Relaxed surfaces of CaY2O4 (Pnma)

Miller indices refer to the conventional cell with roughly a = 9.9 Å, b = 3.4 Å, c = 11.7 Å. A slab's termination, or an adsorbate's site, needn't be the most stable one. Unless it was free, the lattice is the bulk crystal's, which may come from another functional.

A (001) slab (4 Ca, 16 O and 8 Y atoms), relaxed in r2SCAN with the first 12 atoms held:
28
Lattice="3.37 0 0 0 9.7755 0 0 0 26.1075" pbc="T T F"
O 0.843 9.052 11.097
Y 2.528 0.841 11.431
Y 0.843 4.185 11.458
Ca 2.528 7.297 11.842
O 0.843 2.14 12.316
O 2.528 4.942 12.598
O 2.528 0.054 13.509
O 0.843 7.028 13.791
Ca 2.528 2.41 14.265
Y 0.843 9.073 14.65
Y 2.528 5.729 14.676
O 0.843 4.164 15.01
O 0.843 4.439 7.825
O 2.528 7.628 8.179
Ca 0.843 2.435 8.667
Y 2.528 5.483 8.661
Y 0.843 8.727 8.912
O 2.528 0.674 9.02
O 2.528 3.383 10.05
O 0.843 6.205 10.309
O 0.843 1.317 15.799
O 2.528 8.271 16.057
O 2.528 5.562 17.087
Y 0.843 3.839 17.195
Y 2.528 0.595 17.446
Ca 0.843 7.323 17.44
O 2.528 2.74 17.929
O 0.843 9.326 18.282

A (100) slab (8 Ca, 32 O and 16 Y atoms), relaxed in r2SCAN:
56
Lattice="3.37 0 0 0 11.7188 0 0 0 34.7826" pbc="T T F"
Ca 0.843 3.989 7.903
O 2.528 2.384 7.974
O 2.528 5.61 8.586
Y 0.843 1.324 9.198
Y 0.843 7.132 9.32
O 0.843 10.889 9.339
O 2.528 8.268 9.933
O 0.843 3.421 10.123
Y 2.528 10.407 10.627
O 2.528 1.021 10.794
Y 2.528 4.542 10.84
O 0.843 6.145 11.246
O 0.843 9.472 12.093
Ca 2.528 7.685 12.437
Ca 0.843 1.685 12.496
O 2.528 3.744 12.851
O 2.528 0.219 13.601
Y 0.843 10.391 14.119
Y 0.843 4.511 14.204
O 0.843 6.785 14.168
O 0.843 2.438 14.918
O 2.528 9.206 14.861
Y 2.528 1.289 15.662
O 2.528 4.881 15.738
Y 2.528 7.168 15.722
O 0.843 11.454 16.22
O 0.843 8.014 17.043
Ca 2.528 9.988 17.266
Ca 0.843 4.129 17.517
O 2.528 2.154 17.74
O 2.528 5.594 18.563
O 0.843 10.74 19.045
Y 0.843 1.309 19.06
Y 0.843 7.149 19.121
O 0.843 3.347 19.922
O 2.528 8.297 19.865
O 2.528 0.926 20.614
Y 2.528 10.37 20.578
Y 2.528 4.532 20.663
O 0.843 6.078 21.181
O 0.843 9.604 21.931
Ca 0.843 1.825 22.346
Ca 2.528 7.544 22.287
O 2.528 3.613 22.689
O 2.528 0.286 23.537
Y 0.843 10.402 23.943
O 0.843 6.88 23.989
Y 0.843 4.548 24.156
O 2.528 9.281 24.66
O 0.843 2.409 24.85
O 2.528 5.03 25.444
Y 2.528 1.272 25.463
Y 2.528 7.184 25.585
O 0.843 11.469 26.196
O 0.843 8.243 26.808
Ca 2.528 9.849 26.88

A (102) slab (12 Ca, 48 O and 24 Y atoms), relaxed in r2SCAN with the first 38 atoms held:
84
Lattice="3.37 0 0 0 22.794 0 0 0 30.8466" pbc="T T F"
O 2.528 1.759 12.386
O 2.528 15.53 12.448
O 2.528 8.991 12.547
Ca 2.528 5.963 12.676
Ca 0.843 17.418 12.711
Ca 0.843 0.062 13.145
Ca 2.528 11.401 13.11
O 0.843 19.827 13.274
O 0.843 4.266 13.435
O 0.843 13.288 13.373
O 0.843 7.084 14.217
Y 2.528 2.929 14.416
Y 2.528 14.459 14.464
O 0.843 10.167 14.643
O 2.528 17.548 14.565
Y 2.528 19.89 14.641
Y 2.528 8.598 14.735
O 0.843 1.694 15.005
O 2.528 22.086 14.956
O 2.528 12.715 15.842
O 0.843 15.118 15.891
Y 0.843 5.811 16.112
O 2.528 4.242 16.203
Y 0.843 17.313 16.206
O 0.843 19.655 16.282
Y 0.843 11.48 16.431
Y 0.843 22.744 16.382
O 2.528 7.325 16.63
O 2.528 10.143 17.412
O 2.528 1.121 17.474
O 2.528 17.376 17.573
Ca 0.843 3.009 17.737
Ca 2.528 14.347 17.701
Ca 2.528 19.785 18.136
Ca 0.843 8.447 18.171
O 0.843 5.418 18.299
O 0.843 21.673 18.399
O 0.843 12.651 18.461
Ca 0.843 8.859 7.98
Ca 2.528 20.136 8.129
O 0.843 6.645 8.161
O 0.843 11.025 8.245
O 0.843 18.631 8.313
O 0.843 21.487 9.097
Y 2.528 17.263 9.4
Y 2.528 6.27 9.466
O 2.528 8.808 9.523
Y 2.528 11.509 9.528
O 0.843 1.577 9.8
Y 2.528 0.336 9.921
O 2.528 13.577 10.149
O 0.843 16.334 10.225
O 2.528 4.343 10.654
O 2.528 18.807 10.953
O 0.843 6.669 11.103
Y 0.843 20.265 11.136
O 0.843 11.162 11.226
Y 0.843 8.885 11.251
Y 0.843 14.318 11.309
Y 0.843 3.192 11.352
O 2.528 21.746 11.628
O 0.843 15.457 19.219
Y 2.528 0.092 19.538
Y 2.528 11.218 19.494
O 2.528 3.248 19.62
Y 2.528 5.524 19.596
O 2.528 7.741 19.744
Y 2.528 16.939 19.71
O 0.843 18.397 19.894
O 0.843 10.066 20.193
O 2.528 20.869 20.622
O 0.843 0.832 20.698
Y 0.843 14.074 20.925
O 2.528 12.833 21.047
Y 0.843 2.901 21.319
O 0.843 5.601 21.324
Y 0.843 8.139 21.381
Y 0.843 19.941 21.446
O 2.528 15.716 21.749
O 2.528 18.572 22.533
O 2.528 3.384 22.602
O 2.528 7.765 22.686
Ca 0.843 17.067 22.717
Ca 2.528 5.551 22.866
